Relaxed surfaces of ZrB (R-3m)

Miller indices refer to the conventional cell with roughly a = 3.2 Å, c = 19.0 Å. A slab's termination, or an adsorbate's site, needn't be the most stable one. Unless it was free, the lattice is the bulk crystal's, which may come from another functional.

A (0001) slab with N added as an adsorbate (B12NZr12), relaxed in RPBE with the first 15 atoms held:
25
Lattice="0 5.5618 0 -4.8166 2.7809 0 0 0 24.7897" pbc="T T F"
Zr 0 0 6.286
Zr -1.606 2.781 6.286
Zr -3.211 5.562 6.286
B -1.606 0.927 7.981
B -3.211 1.854 7.976
B 0 1.854 7.976
B -3.211 3.708 7.981
B 0 3.708 7.981
B -1.606 4.635 7.976
Zr 0 0 9.698
Zr -1.606 2.781 9.698
Zr -3.211 5.562 9.698
Zr -3.211 1.854 12.592
Zr 0 1.854 12.592
Zr -1.606 4.635 12.592
B -0.005 0.003 14.329
B -1.606 0.927 14.251
B -1.606 2.775 14.329
B -3.211 3.708 14.309
B 0 3.708 14.309
B -3.206 5.565 14.329
Zr -3.135 1.81 16.072
Zr -0.077 1.81 16.072
Zr -1.606 4.723 16.072
N -1.606 0.927 17.22
